Monoclinic TaNbSnTe6 from first principles

This crystal was built from Ta2CrTe6 (C2/m; itself a constructed crystal) by replacing Cr by Sn, then replacing 50% of the Ta by Nb in an ordered pattern.

Method
The geometry is from r2SCAN+rVV10 (our DFT code, 500 eV cutoff) under symmetry constraints. Single-point runs followed with the hybrid HSE06 (our DFT code). Values from rVV10 (our DFT code) and BEEF-vdW (VASP) follow a separate relaxation.

Computing times, on virtual CPUs of a shared AMD EPYC server
Method | k-points | One run
r2SCAN+rVV10 (our DFT code) | 8×4×8 | 2.3 min on 2 CPUs
rVV10 (our DFT code) | 8×4×8 | 2.7 min on 1 CPU
BEEF-vdW (VASP) | 8×4×8 | not given
rSCAN (GPAW) | 8×4×8 | not given
HSE06 (our DFT code) | 8×4×8 | 3.9 min on 12 CPUs
PBEsol+DMFT (w2dynamics) | 10×4×10 | not given
One run is the wall time to compute the 9-atom cell from scratch, at fixed geometry with those k-points, plus any analysis of its bands, orbitals and charges, which differs between methods. DMFT's k-points and times are for primitive cells, which can have fewer atoms, and one run covers its bands and all the iterations of its loop.

HSE06 tends to make a metal's bands too wide and its moments too large, so a GGA is often nearer to measurement. BEEF-vdW is a GGA with nonlocal correlation for dispersion forces, fitted with surface chemistry in mind. The density of states is a broadened average over interpolated bands, and can be 20% or more from the value at the Fermi level itself.

Structure
The crystal is monoclinic, Cm (No. 8), with a = 17.820 Å, b = 3.755 Å, c = 8.130 Å, β = 105.4°. Its sites are Sn 2a (0.0011, 0, 0.000); Te 2a (0.8292, 0, 0.890), 2a (0.1714, 0, 0.107), 2a (0.8385, 0, 0.387), 2a (0.1615, 0, 0.615), 2a (0.4825, 0, 0.713), 2a (0.5164, 0, 0.285); Nb 2a (0.6819, 0, 0.378); Ta 2a (0.3175, 0, 0.623).

Stability
At 0 K, rVV10 finds no imaginary vibration at the zone centre.

Properties
Property | r2SCAN+rVV10 | HSE06 | rVV10 | BEEF-vdW
Formation energy (eV/atom) | −0.366 | n/a | −0.245 | −0.274
Volume per atom (Å³) | 29.13 | n/a | 30.09 | 30.75
Bulk modulus (GPa) | 31 | n/a | 33 | n/a
Density of states within 0.4 eV of E_F (states/eV per atom) | 0.49 | 0.39 | 0.56 | 0.57
Shear modulus (GPa) | 19 | n/a | 16 | n/a

It has no band gap in r2SCAN+rVV10, and the states at the Fermi level are mainly Te p, Nb d and Ta d. It has none in HSE06 either. Dynamical mean-field theory (PBEsol+DMFT in w2dynamics; U = 3 eV and J = 0.48 eV on Nb d; a static U of 2 eV on Te p) describes the paramagnet at 600 K. Such results depend on U and J, and some true Mott insulators stay metals. The paramagnet is a Fermi liquid. It has a mass enhancement of 1.1 and no large unscreened d moment.